Relaxed structures from a DFT study of Ag on Sn's site in free-standing monolayer SnO

They can include metastable forms and reference structures, such as a clean host or a free molecule. Learned potentials proposed many of the starting structures, and made any amorphous part.

A slab (AgO50Sn49, charge -1), relaxed in HSE06:
100
Lattice="18.8887 0 0 0 18.8887 0 0 0 18" pbc="T T F"
Sn 1.934 1.807 7.811
Sn 16.861 1.805 7.811
Sn 16.856 17.049 7.779
Sn 1.976 17.081 7.776
Sn 5.825 1.944 7.871
Sn 13.048 1.935 7.872
Sn 9.456 2.008 7.901
Sn 1.831 5.469 7.903
Sn 17 5.508 7.9
Sn 5.585 5.725 7.879
Sn 13.276 5.784 7.88
Sn 9.436 5.879 7.874
Sn 1.746 9.442 7.924
Sn 5.436 9.423 7.896
Sn 9.404 9.43 7.874
Sn 13.393 9.46 7.898
Sn 17.15 9.462 7.92
Sn 9.4 12.999 7.875
Sn 5.602 13.145 7.873
Sn 13.235 13.107 7.874
Sn 1.868 13.417 7.891
Sn 17.024 13.391 7.886
Sn 9.435 16.899 7.903
Sn 13.02 16.929 7.872
Sn 5.843 16.982 7.868
O 18.859 16.877 8.557
O 18.834 1.969 8.658
O 9.454 0.012 8.921
O 7.385 9.418 8.918
O 11.418 9.445 8.903
O 12.959 18.876 8.937
O 5.916 0.029 8.961
O 3.995 1.881 8.994
O 14.834 1.876 9.045
O 5.754 3.872 9.021
O 13.123 3.91 8.982
O 9.457 4.029 8.994
O 7.505 5.864 8.983
O 11.369 5.902 8.991
O 1.75 7.415 8.963
O 17.121 7.457 8.968
O 1.773 11.472 8.956
O 17.142 11.472 8.977
O 7.492 13.006 9.014
O 11.312 12.983 8.991
O 15.133 13.234 9.018
O 9.414 14.872 8.977
O 5.773 15.022 8.98
O 13.08 14.957 8.997
O 4.039 17.03 9.007
O 14.81 16.968 9.029
O 2.084 18.876 8.995
O 16.725 18.855 8.986
O 7.685 2.025 9.147
O 1.965 3.589 9.107
O 16.83 3.621 9.073
O 18.856 5.398 9.093
O 3.705 5.593 9.056
O 15.14 5.668 9.072
O 5.459 7.588 9.096
O 13.384 7.659 9.115
O 3.52 9.432 9.131
O 15.35 9.474 9.09
O 5.468 11.262 9.08
O 13.357 11.261 9.128
O 3.739 13.282 9.056
O 0.01 13.508 9.081
O 2.018 15.31 9.078
O 16.847 15.263 9.077
O 11.228 2.022 9.166
O 9.416 7.698 9.169
O 9.391 11.16 9.161
O 7.671 16.904 9.166
O 11.201 16.866 9.17
O 0.012 9.455 9.254
Ag 18.846 18.841 10.016
Sn 3.913 0.008 10.133
Sn 18.843 3.489 10.13
Sn 18.877 15.421 10.089
Sn 14.922 18.862 10.143
Sn 7.659 0.022 10.206
Sn 11.231 0.001 10.206
Sn 3.837 3.694 10.202
Sn 14.996 3.728 10.201
Sn 7.591 3.95 10.195
Sn 11.305 3.967 10.191
Sn 18.879 7.41 10.224
Sn 3.595 7.486 10.218
Sn 15.263 7.547 10.218
Sn 7.44 7.642 10.202
Sn 11.397 7.677 10.206
Sn 7.431 11.208 10.205
Sn 11.369 11.21 10.207
Sn 3.612 11.386 10.212
Sn 15.259 11.384 10.21
Sn 0.013 11.5 10.222
Sn 11.262 14.916 10.191
Sn 7.575 14.951 10.193
Sn 14.992 15.139 10.187
Sn 3.873 15.2 10.187

A slab (AgO50Sn49, charge -1), relaxed in HSE06:
100
Lattice="18.8887 0 0 0 18.8887 0 0 0 18" pbc="T T F"
Sn 1.997 1.85 7.774
Sn 16.868 1.798 7.779
Sn 2.02 17.115 7.827
Sn 16.95 17.078 7.829
Sn 13.044 1.905 7.879
Sn 5.875 1.996 7.873
Sn 9.477 2.017 7.909
Sn 1.823 5.491 7.88
Sn 16.99 5.497 7.893
Sn 5.644 5.772 7.869
Sn 13.298 5.782 7.88
Sn 9.508 5.908 7.877
Sn 1.739 9.431 7.921
Sn 5.471 9.409 7.899
Sn 9.46 9.463 7.876
Sn 13.442 9.508 7.897
Sn 17.152 9.484 7.921
Sn 9.403 13.012 7.873
Sn 5.594 13.124 7.889
Sn 13.277 13.169 7.877
Sn 1.916 13.409 7.912
Sn 17.074 13.438 7.902
Sn 9.417 16.898 7.903
Sn 13.043 16.928 7.876
Sn 5.84 17.002 7.877
O 18.871 2.017 8.538
O 0.05 16.933 8.676
O 9.443 0.013 8.92
O 5.94 0.066 8.945
O 17.11 7.46 8.946
O 7.439 9.426 8.906
O 11.482 9.498 8.909
O 16.781 0.003 9.017
O 2.139 0.065 9.006
O 4.061 1.949 9
O 5.806 3.947 9.024
O 13.131 3.89 8.966
O 9.508 4.046 8.987
O 3.722 5.634 8.992
O 7.585 5.908 8.969
O 11.422 5.919 9.024
O 1.721 7.407 8.967
O 1.791 11.446 8.962
O 17.162 11.512 8.972
O 7.477 12.994 9.014
O 11.335 13.025 8.964
O 15.18 13.306 9.025
O 9.391 14.867 8.985
O 5.76 15.022 8.969
O 13.104 15 9.037
O 14.875 16.984 8.993
O 12.957 18.839 8.958
O 14.818 1.844 9.05
O 1.992 3.62 9.083
O 16.821 3.585 9.053
O 18.834 5.384 9.087
O 15.145 5.651 9.085
O 5.51 7.596 9.129
O 13.428 7.684 9.083
O 3.524 9.393 9.107
O 15.375 9.513 9.118
O 5.478 11.22 9.096
O 13.407 11.33 9.117
O 3.761 13.249 9.112
O 0.066 13.517 9.092
O 2.08 15.308 9.084
O 16.93 15.298 9.129
O 4.062 17.07 9.055
O 11.239 2 9.185
O 7.711 2.063 9.166
O 9.495 7.739 9.171
O 9.425 11.19 9.17
O 7.655 16.907 9.178
O 11.178 16.856 9.156
O -0.001 9.459 9.258
Ag 0.017 0.072 10.03
Sn 3.96 0.074 10.145
Sn 18.857 3.464 10.079
Sn 0.056 15.409 10.144
Sn 14.951 18.858 10.148
Sn 7.665 0.038 10.21
Sn 14.999 3.703 10.195
Sn 3.867 3.758 10.181
Sn 7.641 3.998 10.195
Sn 11.338 3.963 10.198
Sn 18.859 7.404 10.219
Sn 3.607 7.48 10.205
Sn 15.277 7.555 10.214
Sn 7.507 7.667 10.205
Sn 11.46 7.716 10.208
Sn 7.454 11.204 10.208
Sn 3.625 11.342 10.226
Sn 11.413 11.263 10.2
Sn 15.293 11.436 10.214
Sn 0.032 11.5 10.225
Sn 7.562 14.949 10.194
Sn 11.26 14.931 10.194
Sn 3.905 15.206 10.212
Sn 15.042 15.182 10.203
Sn 11.225 18.868 10.212

A slab (AgO50Sn49, charge -1), relaxed in HSE06:
100
Lattice="18.8887 0 0 0 18.8887 0 0 0 18" pbc="T T F"
Sn 2.023 1.831 7.757
Sn 16.868 1.835 7.756
Sn 5.875 1.925 7.883
Sn 13.013 1.932 7.882
Sn 9.444 1.978 7.922
Sn 1.875 5.484 7.884
Sn 17.02 5.484 7.883
Sn 5.651 5.768 7.882
Sn 13.236 5.769 7.881
Sn 9.441 5.896 7.893
Sn 1.744 9.429 7.936
Sn 13.422 9.447 7.913
Sn 17.147 9.426 7.935
Sn 5.466 9.454 7.913
Sn 9.443 9.48 7.891
Sn 9.447 13.019 7.889
Sn 5.576 13.144 7.903
Sn 13.315 13.14 7.903
Sn 1.852 13.397 7.93
Sn 17.032 13.395 7.93
Sn 5.814 16.943 7.889
Sn 9.447 16.867 7.914
Sn 13.076 16.948 7.888
Sn 1.956 17.097 7.856
Sn 16.928 17.099 7.856
O 0.001 2.042 8.477
O 18.885 16.956 8.759
O 7.426 9.479 8.928
O 11.461 9.474 8.927
O 9.446 18.859 8.937
O 2.118 0.061 9.007
O 16.769 0.065 9.006
O 4.087 1.893 9.028
O 14.803 1.901 9.025
O 5.811 3.904 8.992
O 13.076 3.909 8.995
O 9.441 4.009 8.984
O 3.76 5.629 9.026
O 15.132 5.629 9.02
O 7.548 5.902 9.033
O 11.334 5.903 9.029
O 1.762 7.403 8.974
O 17.133 7.4 8.976
O 1.758 11.44 8.984
O 17.129 11.435 8.983
O 7.497 13.017 8.99
O 11.397 13.015 8.992
O 9.449 14.851 9.025
O 5.736 15.006 9.032
O 13.156 15.006 9.026
O 3.996 17.021 9.035
O 14.891 17.026 9.04
O 5.924 18.865 8.965
O 12.966 18.873 8.963
O 2.044 3.595 9.067
O 16.85 3.598 9.068
O 0.004 5.363 9.077
O 5.512 7.63 9.117
O 13.375 7.626 9.12
O 3.529 9.425 9.127
O 15.361 9.417 9.125
O 5.467 11.272 9.122
O 13.422 11.264 9.12
O 3.71 13.262 9.103
O 15.177 13.257 9.107
O 18.885 13.476 9.125
O 1.993 15.284 9.119
O 16.889 15.283 9.115
O 7.683 1.989 9.193
O 11.205 1.994 9.192
O 9.441 7.752 9.171
O 9.446 11.214 9.19
O 7.671 16.85 9.161
O 11.224 16.853 9.163
O 0.001 9.418 9.267
Ag -0.001 0.132 10.038
Sn 0.002 3.447 10.055
Sn 3.937 0.024 10.152
Sn 14.951 0.031 10.152
Sn 3.897 3.723 10.184
Sn 14.994 3.728 10.183
Sn 7.607 3.952 10.209
Sn 11.278 3.955 10.208
Sn 0.003 7.37 10.229
Sn 3.628 7.494 10.217
Sn 15.263 7.49 10.216
Sn 7.48 7.695 10.224
Sn 11.404 7.693 10.224
Sn 7.459 11.247 10.218
Sn 11.432 11.243 10.218
Sn 3.604 11.364 10.241
Sn 15.285 11.358 10.241
Sn -0.001 11.46 10.244
Sn 7.579 14.929 10.21
Sn 11.316 14.929 10.209
Sn 3.846 15.186 10.23
Sn 15.04 15.186 10.23
Sn 18.885 15.384 10.18
Sn 7.658 18.859 10.222
Sn 11.233 18.862 10.221

A slab (AgO50Sn49, charge -2, net moment 1 μB), relaxed in HSE06:
100
Lattice="18.8887 0 0 0 18.8887 0 0 0 18" pbc="T T F"
Sn 1.957 1.814 7.635
Sn 16.916 1.804 7.635
Sn 1.972 17.084 7.63
Sn 16.926 17.075 7.63
Sn 5.85 1.942 7.765
Sn 13.037 1.921 7.765
Sn 9.448 2.006 7.804
Sn 1.836 5.461 7.788
Sn 17.027 5.464 7.789
Sn 5.6 5.751 7.765
Sn 13.292 5.756 7.765
Sn 9.454 5.897 7.755
Sn 1.731 9.442 7.817
Sn 5.441 9.434 7.783
Sn 9.443 9.445 7.753
Sn 13.444 9.458 7.783
Sn 17.152 9.455 7.817
Sn 9.43 12.994 7.754
Sn 5.595 13.135 7.764
Sn 13.281 13.143 7.764
Sn 1.858 13.43 7.789
Sn 17.046 13.435 7.787
Sn 9.435 16.89 7.805
Sn 5.851 16.972 7.764
Sn 13.029 16.952 7.765
O 18.879 2.014 8.41
O 0.006 16.87 8.396
O 2.14 0.005 8.764
O 5.97 0.016 8.8
O 9.441 0.004 8.815
O 17.118 7.434 8.847
O 7.415 9.436 8.778
O 11.471 9.453 8.778
O 1.766 11.462 8.849
O 12.912 18.879 8.8
O 16.746 18.881 8.765
O 4.064 1.895 8.906
O 14.813 1.872 8.917
O 5.784 3.918 8.899
O 13.108 3.907 8.883
O 9.455 4.049 8.867
O 3.722 5.623 8.928
O 15.153 5.63 8.947
O 7.532 5.906 8.859
O 11.375 5.91 8.87
O 1.75 7.42 8.852
O 17.131 11.477 8.854
O 7.512 12.98 8.871
O 11.349 12.986 8.861
O 3.735 13.262 8.945
O 15.158 13.273 8.927
O 9.428 14.846 8.864
O 5.781 14.984 8.879
O 13.094 14.977 8.897
O 4.077 17.018 8.916
O 14.815 16.997 8.903
O 2.014 3.586 8.966
O 16.848 3.58 8.957
O 18.872 5.39 8.973
O 5.48 7.615 8.99
O 13.411 7.637 8.98
O 9.451 7.728 9.048
O 3.521 9.433 9.001
O 15.363 9.462 9.003
O 9.435 11.161 9.047
O 5.476 11.253 8.981
O 13.402 11.278 8.989
O 0.011 13.505 8.97
O 2.04 15.312 8.957
O 16.868 15.309 8.967
O 7.692 2.042 9.066
O 11.205 2.029 9.07
O 18.886 9.449 9.139
O 7.68 16.867 9.072
O 11.189 16.854 9.068
Sn 3.85 0.011 10.012
Sn 18.876 3.393 10
Sn 0.008 15.503 9.997
Sn 15.035 18.877 10.012
Sn 7.648 0.011 10.093
Sn 3.857 3.701 10.078
Sn 15.017 3.69 10.079
Sn 7.601 3.979 10.077
Sn 11.301 3.972 10.077
Sn 18.878 7.374 10.102
Sn 3.598 7.493 10.095
Sn 15.281 7.512 10.096
Sn 7.465 7.671 10.075
Sn 11.432 7.683 10.076
Sn 7.454 11.207 10.076
Sn 11.419 11.22 10.075
Sn 3.605 11.382 10.096
Sn 15.283 11.403 10.095
Sn 0.005 11.526 10.102
Sn 7.584 14.921 10.076
Sn 11.28 14.915 10.077
Sn 3.872 15.2 10.078
Sn 15.023 15.193 10.077
Sn 11.234 18.886 10.094
Ag 0 18.883 10.37

A slab (AgO50Sn49, charge -2, net moment 1 μB), relaxed in HSE06:
100
Lattice="18.8887 0 0 0 18.8887 0 0 0 18" pbc="T T F"
Sn 16.804 1.976 7.691
Sn 16.771 16.851 7.67
Sn 1.685 1.716 7.92
Sn 13.266 1.966 7.914
Sn 9.388 5.707 7.948
Sn 13.243 5.9 7.944
Sn 5.537 9.431 7.94
Sn 9.222 9.406 7.937
Sn 13.172 12.986 7.947
Sn 17.035 13.116 7.95
Sn 1.945 13.436 7.94
Sn 13.222 16.933 7.918
Sn 1.721 17.121 7.889
Sn 5.733 1.784 8.001
Sn 9.623 1.951 7.983
Sn 1.904 5.464 7.957
Sn 5.591 5.46 7.961
Sn 17.069 5.792 7.961
Sn 13.204 9.439 7.977
Sn 2 9.469 7.969
Sn 17.222 9.472 8.027
Sn 9.376 13.158 7.95
Sn 5.668 13.414 7.956
Sn 9.616 16.999 7.985
Sn 5.785 17.129 8.002
O 16.485 18.853 8.322
O 18.629 16.799 8.686
O 13.145 0.008 8.831
O 18.611 1.997 8.791
O 3.804 1.742 9.021
O 13.255 4.051 9.032
O 11.3 5.875 9.049
O 15.134 5.963 9.04
O 5.533 7.417 8.991
O 2.006 7.467 8.992
O 11.144 9.414 8.973
O 15.246 9.461 9.017
O 5.584 11.442 8.981
O 2.035 11.476 9.008
O 15.071 12.943 9.017
O 13.174 14.839 9.032
O 3.869 17.127 9.015
O 9.704 0.043 9.079
O 7.771 1.9 9.117
O 15.063 2.041 9.135
O 1.851 3.547 9.124
O 9.537 3.887 9.129
O 16.874 3.989 9.064
O 0.099 5.605 9.133
O 7.472 5.581 9.094
O 9.234 7.566 9.138
O 9.225 11.247 9.109
O 11.239 12.994 9.09
O 0.099 13.312 9.073
O 7.518 13.276 9.147
O 3.824 13.458 9.135
O 16.836 14.892 9.092
O 9.524 15.031 9.076
O 1.907 15.324 9.132
O 15.008 16.817 9.132
O 5.876 0.021 9.25
O 11.483 2.057 9.198
O 5.698 3.608 9.197
O 3.744 5.435 9.168
O 17.214 7.635 9.219
O 7.307 9.405 9.16
O 0.256 9.486 9.222
O 3.793 9.456 9.239
O 17.188 11.312 9.231
O 5.783 15.282 9.168
O 11.447 16.881 9.222
O 7.797 17.053 9.157
O 1.776 18.846 9.169
O 13.194 7.738 9.278
O 13.152 11.143 9.275
Sn 15.386 18.862 10.123
Sn 11.552 0.026 10.243
Sn 18.75 3.599 10.178
Sn 15.095 3.919 10.224
Sn 3.763 7.428 10.247
Sn 3.804 11.479 10.24
Sn 15.038 14.952 10.224
Sn 18.756 15.282 10.151
Sn 7.769 0.037 10.303
Sn 3.715 3.536 10.276
Sn 7.615 3.735 10.287
Sn 11.429 3.953 10.253
Sn 0.2 7.497 10.291
Sn 7.37 7.481 10.25
Sn 11.217 7.645 10.267
Sn 15.194 7.674 10.295
Sn 11.185 11.198 10.269
Sn 15.163 11.243 10.29
Sn 7.392 11.351 10.254
Sn 0.199 11.453 10.283
Sn 11.376 14.957 10.256
Sn 7.652 15.171 10.291
Sn 3.779 15.34 10.26
Ag 18.369 18.824 10.33
Sn 3.63 18.872 10.258

A slab (AgO50Sn49, charge +2, net moment 1 μB), relaxed in rev-vdW-DF2:
100
Lattice="19.0771 0 0 0 19.0771 0 0 0 18" pbc="T T F"
Sn 2.06 17.101 7.377
Sn 16.995 17.063 7.373
Sn 9.563 2.115 7.552
Sn 13.119 13.249 7.602
Sn 5.98 13.276 7.64
Sn 17.098 13.414 7.623
Sn 13.147 17.218 7.607
Sn 5.952 17.263 7.621
Sn 5.593 2 7.657
Sn 13.52 1.998 7.661
Sn 9.541 5.697 7.653
Sn 9.508 9.245 7.698
Sn 5.632 9.425 7.721
Sn 13.437 9.454 7.728
Sn 9.491 13.236 7.739
Sn 1.996 13.438 7.653
Sn 9.534 17.344 7.705
Sn 5.409 5.654 7.766
Sn 13.674 5.699 7.774
Sn 1.882 9.681 7.787
Sn 17.226 9.708 7.785
O 19.071 16.666 7.823
Sn 1.698 5.72 7.969
Sn 17.357 5.757 7.974
Sn 1.454 1.649 8.458
Sn 17.581 1.649 8.452
O 7.585 2.123 8.632
O 15.07 13.359 8.642
O 11.538 2.124 8.656
O 7.429 5.646 8.699
O 11.662 5.673 8.709
O 4.028 13.401 8.679
O 6.021 15.25 8.685
O 13.051 15.197 8.665
O 9.525 15.328 8.732
O 13.37 0.162 8.83
O 9.563 0.282 8.786
O 7.559 9.254 8.845
O 11.477 9.283 8.831
O 9.505 11.159 8.773
O 5.839 11.373 8.841
O 0.028 13.603 8.806
O 2.117 15.349 8.792
O 16.974 15.314 8.79
O 4.129 17.133 8.765
O 14.947 17.08 8.779
O 17.134 18.706 8.84
O 5.718 0.202 8.865
O 9.559 3.933 8.93
O 5.456 7.524 8.942
O 1.818 7.759 8.936
O 17.269 7.801 8.95
O 13.213 11.377 8.865
O 1.951 11.687 8.949
O 1.904 18.713 8.87
O 3.454 1.81 8.984
O 15.591 1.803 9.013
O 5.45 3.74 9.004
O 13.649 3.774 8.983
O 9.532 7.39 9.032
O 13.608 7.579 8.957
O 3.76 9.647 8.996
O 15.325 9.685 8.96
O 0.027 9.801 9.016
O 17.178 11.685 8.964
O 11.243 13.223 9.005
O 11.375 17.341 8.963
O 7.714 17.381 8.979
O 17.447 3.674 9.132
O 7.781 13.24 9.069
O 1.583 3.662 9.156
O 3.512 5.627 9.156
O 15.557 5.685 9.185
O 19.063 5.829 9.392
Sn 19.07 15.566 9.609
Sn 15.035 15.218 9.901
Sn 4.055 15.276 9.883
Sn 11.45 0.247 9.989
Sn 7.662 0.268 10.003
O 19.048 1.551 9.988
Sn 7.566 3.853 9.996
Sn 11.541 3.867 9.996
Sn 11.361 11.24 10.023
Sn 3.918 11.569 10.042
Sn 15.181 11.587 10.047
Sn 11.342 15.272 9.999
Sn 3.855 18.905 10.016
Sn 15.213 18.866 10.013
Sn 7.51 7.434 10.062
Sn 11.547 7.46 10.062
Sn 7.667 11.232 10.071
Sn 0.017 11.731 10.12
Sn 7.728 15.3 10.055
Sn 3.646 3.716 10.229
Sn 15.424 3.745 10.233
Sn 3.671 7.688 10.197
Sn 15.407 7.742 10.201
Sn 0.009 7.895 10.265
Ag 19.054 18.248 10.308
Sn 19.051 3.911 10.627

A slab (AgO50Sn49, charge +1), relaxed in rev-vdW-DF2:
100
Lattice="19.0771 0 0 0 19.0771 0 0 0 18" pbc="T T F"
Sn 2.071 17.049 7.391
Sn 17.016 17.052 7.39
Sn 9.535 2.092 7.574
Sn 5.965 13.251 7.631
Sn 13.113 13.26 7.629
Sn 1.983 13.417 7.635
Sn 17.095 13.423 7.633
Sn 5.93 17.203 7.639
Sn 13.144 17.209 7.638
Sn 5.575 1.989 7.677
Sn 13.498 1.982 7.676
Sn 9.54 5.686 7.657
Sn 9.543 9.256 7.685
Sn 5.65 9.447 7.727
Sn 13.432 9.449 7.726
Sn 9.539 13.231 7.705
Sn 9.535 17.317 7.701
Sn 5.415 5.674 7.773
Sn 13.665 5.667 7.772
Sn 1.867 9.703 7.79
Sn 17.202 9.704 7.79
O 0.005 16.652 7.85
Sn 1.711 5.743 7.968
Sn 17.364 5.738 7.967
Sn 1.482 1.643 8.45
Sn 17.602 1.639 8.454
O 7.561 2.115 8.661
O 11.511 2.111 8.658
O 11.654 5.648 8.706
O 7.428 5.653 8.705
O 4.015 13.352 8.675
O 15.062 13.364 8.673
O 6.016 15.205 8.696
O 13.059 15.214 8.697
O 9.537 15.325 8.735
O 9.534 0.271 8.803
O 7.586 9.256 8.831
O 11.501 9.257 8.834
O 9.543 11.148 8.77
O 0 13.585 8.819
O 2.118 15.312 8.801
O 16.966 15.318 8.802
O 4.135 17.094 8.816
O 14.947 17.099 8.804
O 5.704 0.182 8.86
O 13.371 0.181 8.867
O 9.538 3.922 8.936
O 5.469 7.544 8.947
O 13.613 7.539 8.94
O 1.814 7.776 8.944
O 17.255 7.772 8.94
O 5.856 11.358 8.867
O 13.225 11.366 8.861
O 1.942 18.714 8.85
O 17.146 18.71 8.856
O 3.475 1.819 9
O 15.606 1.811 8.998
O 13.632 3.748 8.999
O 5.445 3.759 9
O 9.543 7.379 9.025
O 3.76 9.654 8.974
O 15.315 9.655 8.981
O 19.071 9.785 9.011
O 1.921 11.662 8.96
O 17.15 11.668 8.956
O 7.807 13.219 9.023
O 11.273 13.224 9.023
O 7.696 17.352 8.973
O 11.375 17.356 8.971
O 1.606 3.672 9.135
O 17.473 3.666 9.136
O 15.557 5.645 9.159
O 3.519 5.654 9.158
O 19.075 5.829 9.379
Sn 0.003 15.548 9.647
Sn 4.034 15.218 9.927
Sn 15.045 15.227 9.924
Sn 7.641 0.229 10.005
Sn 11.429 0.229 10.005
O 0.005 1.555 9.983
Sn 7.553 3.856 10.001
Sn 11.524 3.851 10
Sn 3.908 11.573 10.049
Sn 15.168 11.58 10.048
Sn 7.739 15.255 10.036
Sn 11.336 15.259 10.036
Sn 3.857 18.877 10.02
Sn 15.223 18.875 10.019
Sn 11.554 7.45 10.052
Sn 7.531 7.452 10.053
Sn 7.709 11.241 10.056
Sn 11.375 11.245 10.055
Sn 19.074 11.732 10.122
Sn 3.647 3.733 10.224
Sn 15.43 3.725 10.223
Sn 3.677 7.72 10.188
Sn 15.398 7.716 10.187
Sn 19.073 7.897 10.252
Ag 0.009 18.231 10.308
Sn 0.001 3.907 10.61

A slab (AgO50Sn49, net moment 1 μB), relaxed in rev-vdW-DF2:
100
Lattice="19.0771 0 0 0 19.0771 0 0 0 18" pbc="T T F"
Sn 2.088 2.067 7.56
Sn 17.006 2.062 7.555
Sn 5.945 1.888 7.824
Sn 13.125 1.876 7.82
Sn 17.108 5.649 7.826
Sn 1.968 5.657 7.831
Sn 5.947 5.827 7.811
Sn 13.131 5.814 7.803
Sn 9.546 9.81 7.827
Sn 9.529 16.989 7.829
Sn 9.532 1.766 7.901
Sn 9.542 5.855 7.856
Sn 5.649 9.615 7.875
Sn 13.435 9.62 7.871
Sn 5.456 13.374 7.912
Sn 9.538 13.397 7.855
Sn 13.623 13.391 7.913
Sn 5.586 17.102 7.861
Sn 13.48 17.108 7.866
Sn 1.845 9.373 7.954
Sn 17.22 9.375 7.952
Sn 1.757 13.334 8.005
Sn 17.321 13.34 8.007
O 0.006 2.394 8.091
Sn 1.68 17.386 8.113
Sn 17.412 17.39 8.143
O 2.026 0.337 8.884
O 17.068 0.337 8.894
O 14.942 2.007 8.95
O 9.539 3.787 8.896
O 6.025 3.895 8.89
O 13.05 3.877 8.881
O 4.012 5.732 8.873
O 15.062 5.714 8.869
O 9.548 7.923 8.921
O 7.453 13.395 8.898
O 11.628 13.406 8.9
O 7.559 16.973 8.925
O 11.504 16.978 8.919
O 4.138 2.019 8.967
O 2.114 3.783 9.008
O 16.966 3.771 9.003
O 19.074 5.508 8.992
O 5.847 7.724 9.04
O 13.237 7.717 9.021
O 7.599 9.79 8.968
O 11.495 9.793 8.972
O 9.529 18.826 9.03
O 5.741 18.956 9.008
O 13.333 18.95 9.025
O 1.916 7.421 9.144
O 17.148 7.415 9.134
O 3.752 9.426 9.104
O 15.321 9.428 9.114
O 1.811 11.304 9.07
O 17.256 11.313 9.062
O 5.509 11.493 9.097
O 13.576 11.506 9.087
O 1.742 15.35 9.076
O 5.477 15.268 9.123
O 13.599 15.286 9.133
O 17.346 15.363 9.085
O 3.607 17.252 9.1
O 15.481 17.262 9.103
O 7.715 1.767 9.177
O 11.353 1.757 9.173
O 7.806 5.878 9.168
O 11.281 5.87 9.167
O 19.067 9.304 9.201
O 9.546 11.661 9.174
O 3.571 13.36 9.233
O 15.508 13.38 9.236
O 9.535 15.145 9.161
O -0.002 13.294 9.345
O 0.011 17.406 9.507
Sn 0.003 3.535 9.881
Sn 3.816 0.176 10.128
Sn 15.262 0.181 10.124
Ag 0.016 0.654 10.117
Sn 15.045 3.846 10.104
Sn 4.033 3.859 10.113
Sn 11.329 3.844 10.206
Sn 7.749 3.851 10.21
Sn 3.9 7.526 10.216
Sn 15.172 7.517 10.211
Sn 7.714 7.842 10.205
Sn 11.378 7.838 10.201
Sn 7.535 11.586 10.209
Sn 11.552 11.592 10.208
Sn 7.524 15.196 10.201
Sn 11.542 15.204 10.202
Sn 7.622 18.881 10.212
Sn 11.437 18.879 10.214
Sn 19.07 7.361 10.299
Sn 3.674 11.373 10.306
Sn 15.401 11.381 10.305
Sn 3.623 15.331 10.29
Sn 15.455 15.339 10.296
Sn 19.072 11.283 10.35
Sn 0.012 15.346 10.445

A slab (AgO50Sn49, charge -1), relaxed in r2SCAN+rVV10:
100
Lattice="18.7767 0 0 0 18.7767 0 0 0 18" pbc="T T F"
Sn 2.051 16.912 7.672
Sn 16.713 16.904 7.674
Sn 1.861 1.755 7.911
Sn 16.895 1.754 7.912
Sn 5.702 1.942 7.905
Sn 13.074 1.941 7.906
Sn 9.393 2.036 7.923
Sn 5.479 5.687 7.928
Sn 13.293 5.701 7.928
Sn 9.388 5.791 7.896
Sn 9.38 9.307 7.895
Sn 5.438 9.382 7.933
Sn 13.328 9.391 7.934
Sn 9.38 12.945 7.923
Sn 13.093 13.049 7.901
Sn 5.674 13.058 7.9
Sn 1.858 13.326 7.908
Sn 16.92 13.32 7.908
Sn 5.862 16.895 7.909
Sn 12.911 16.882 7.91
Sn 1.807 5.507 7.983
Sn 16.959 5.516 7.983
Sn 1.739 9.453 7.992
Sn 17.041 9.457 7.992
Sn 9.388 16.875 7.963
O 18.771 16.641 8.249
O 5.836 0.067 9.019
O 9.392 0.092 8.993
O 12.939 0.057 9.013
O 3.848 1.843 9.049
O 18.765 1.822 8.991
O 7.411 5.786 8.983
O 11.363 5.796 8.985
O 1.759 7.474 9.05
O 7.387 9.313 8.956
O 11.372 9.319 8.952
O 3.775 13.194 9.015
O 14.999 13.183 9.009
O 5.819 14.916 9.012
O 9.383 14.865 9.005
O 12.952 14.901 9.018
O 4.082 16.881 9.046
O 2.067 18.625 8.974
O 16.693 18.62 8.972
O 14.918 1.843 9.063
O 7.591 2.053 9.141
O 11.195 2.052 9.147
O 1.903 3.616 9.144
O 16.855 3.624 9.137
O 5.619 3.829 9.085
O 13.157 3.838 9.076
O 9.392 4.005 9.087
O 17.016 7.483 9.052
O 5.416 7.556 9.136
O 13.351 7.572 9.141
O 5.535 11.21 9.14
O 1.766 11.454 9.058
O 17.017 11.454 9.064
O 7.549 12.936 9.113
O 11.211 12.93 9.109
O 0.003 13.471 9.137
O 2.042 15.21 9.066
O 16.731 15.199 9.068
O 14.688 16.867 9.051
O 18.771 5.472 9.218
O 3.644 5.601 9.18
O 15.125 5.618 9.183
O 9.383 7.561 9.21
O 3.543 9.454 9.176
O 15.232 9.463 9.167
O 9.377 11.041 9.157
O 13.23 11.209 9.152
O 0.004 9.471 9.333
O 7.631 16.871 9.252
O 11.145 16.863 9.254
Sn 18.774 15.448 9.994
Ag 18.768 18.436 10.032
Sn 7.498 3.926 10.24
Sn 11.283 3.931 10.24
Sn 7.4 7.55 10.24
Sn 11.367 7.559 10.24
Sn 3.89 15.075 10.202
Sn 14.882 15.061 10.204
Sn 3.85 18.726 10.176
Sn 14.916 18.717 10.179
Sn 7.59 0.094 10.269
Sn 11.19 0.089 10.269
Sn 18.767 3.519 10.288
Sn 3.748 3.669 10.283
Sn 15.018 3.679 10.283
Sn -0.001 7.447 10.328
Sn 3.585 7.51 10.304
Sn 15.187 7.523 10.304
Sn 7.461 11.109 10.264
Sn 11.297 11.108 10.265
Sn 3.651 11.367 10.263
Sn 15.123 11.366 10.264
Sn 0.004 11.503 10.316
Sn 7.578 14.89 10.265
Sn 11.189 14.883 10.265
